Relaxed crystal structures

(NS2)(AsF6) (C2/m), relaxed in r2SCAN+rVV10:
{"group": "C2/m", "cell": {"a": 9.354, "b": 6.249, "c": 5.174, "beta": 90.56}, "sites": [["As", "2a", 0, 0, 0], ["N", "2d", 0, 0.5, 0.5], ["S", "4i", 0.3575, 0, 0.3701], ["F", "4i", 0.1023, 0, 0.721], ["F", "8j", 0.1107, 0.1974, 0.1326]]}

Co5Ga3As2 (R-3m), no spin, relaxed in r2SCAN+rVV10:
{"group": "R-3m", "cell": {"a": 3.998, "c": 25.667}, "sites": [["Ga", "3a", 0, 0, 0], ["Ga", "6c", 0, 0, 0.1957], ["As", "6c", 0, 0, 0.3997], ["Co", "6c", 0, 0, 0.0999], ["Co", "6c", 0, 0, 0.2903], ["Co", "3b", 0, 0, 0.5]]}

Ni5Zn3GaAs (R3m), relaxed in r2SCAN+rVV10:
{"group": "R3m", "cell": {"a": 4.042, "c": 24.829}, "sites": [["As", "3a", 0, 0, 0], ["Ga", "3a", 0, 0, 0.1992], ["Zn", "3a", 0, 0, 0.4044], ["Zn", "3a", 0, 0, 0.597], ["Zn", "3a", 0, 0, 0.7985], ["Ni", "3a", 0, 0, 0.0988], ["Ni", "3a", 0, 0, 0.3024], ["Ni", "3a", 0, 0, 0.5009], ["Ni", "3a", 0, 0, 0.6969], ["Ni", "3a", 0, 0, 0.9002]]}

MgNi2As2 (I4/mmm), relaxed in r2SCAN+rVV10:
{"group": "I4/mmm", "cell": {"a": 3.992, "c": 9.528}, "sites": [["Mg", "2a", 0, 0, 0], ["Ni", "4d", 0, 0.5, 0.25], ["As", "4e", 0, 0, 0.3729]]}

LiNi5Zn2GeAs (R3m), relaxed in r2SCAN+rVV10:
{"group": "R3m", "cell": {"a": 4.006, "c": 24.8}, "sites": [["As", "3a", 0, 0, 0], ["Ge", "3a", 0, 0, 0.2096], ["Zn", "3a", 0, 0, 0.411], ["Li", "3a", 0, 0, 0.6063], ["Zn", "3a", 0, 0, 0.8031], ["Ni", "3a", 0, 0, 0.1052], ["Ni", "3a", 0, 0, 0.3113], ["Ni", "3a", 0, 0, 0.509], ["Ni", "3a", 0, 0, 0.7043], ["Ni", "3a", 0, 0, 0.9017]]}

Ni5CuZnGa2As (R3m), relaxed in r2SCAN+rVV10:
{"group": "R3m", "cell": {"a": 4.019, "c": 24.845}, "sites": [["As", "3a", 0, 0, 0], ["Ga", "3a", 0, 0, 0.2068], ["Zn", "3a", 0, 0, 0.4064], ["Cu", "3a", 0, 0, 0.6004], ["Ga", "3a", 0, 0, 0.8014], ["Ni", "3a", 0, 0, 0.1034], ["Ni", "3a", 0, 0, 0.3072], ["Ni", "3a", 0, 0, 0.5032], ["Ni", "3a", 0, 0, 0.7006], ["Ni", "3a", 0, 0, 0.901]]}

Ni5Zn3GaAs (Cm), relaxed in r2SCAN+rVV10:
{"group": "Cm", "cell": {"a": 12.594, "b": 3.965, "c": 4.972, "beta": 108.79}, "sites": [["As", "2a", 0, 0, 0], ["Ga", "2a", 0.2091, 0, 0.8039], ["Zn", "2a", 0.3951, 0, 0.5484], ["Zn", "2a", 0.6076, 0, 0.4321], ["Zn", "2a", 0.7978, 0, 0.1987], ["Ni", "2a", 0.0059, 0, 0.5096], ["Ni", "2a", 0.1901, 0, 0.2901], ["Ni", "2a", 0.4096, 0, 0.0694], ["Ni", "2a", 0.5941, 0, 0.9131], ["Ni", "2a", 0.8107, 0, 0.7037]]}

Ni5Zn3GaAs (P4mm), relaxed in r2SCAN+rVV10:
{"group": "P4mm", "cell": {"a": 3.674, "c": 9.148}, "sites": [["Ni", "2c", 0.5, 0, 0], ["As", "1a", 0, 0, 0.1685], ["Ni", "1b", 0.5, 0.5, 0.1887], ["Zn", "1a", 0, 0, 0.4397], ["Ga", "1b", 0.5, 0.5, 0.4496], ["Ni", "2c", 0.5, 0, 0.6248], ["Zn", "1a", 0, 0, 0.8094], ["Zn", "1b", 0.5, 0.5, 0.8153]]}

Ni5Zn3GaAs (Amm2), no spin, relaxed in r2SCAN+rVV10:
{"group": "Amm2", "cell": {"a": 3.679, "b": 3.69, "c": 17.639}, "sites": [["Ni", "2a", 0, 0, 0], ["Ni", "2a", 0, 0, 0.1935], ["Ni", "2a", 0, 0, 0.39], ["Ni", "2b", 0.5, 0, 0.6972], ["Ni", "2b", 0.5, 0, 0.8883], ["Zn", "2a", 0, 0, 0.7942], ["Zn", "2b", 0.5, 0, 0.1002], ["Zn", "2b", 0.5, 0, 0.2898], ["Ga", "2a", 0, 0, 0.6036], ["As", "2b", 0.5, 0, 0.4724]]}
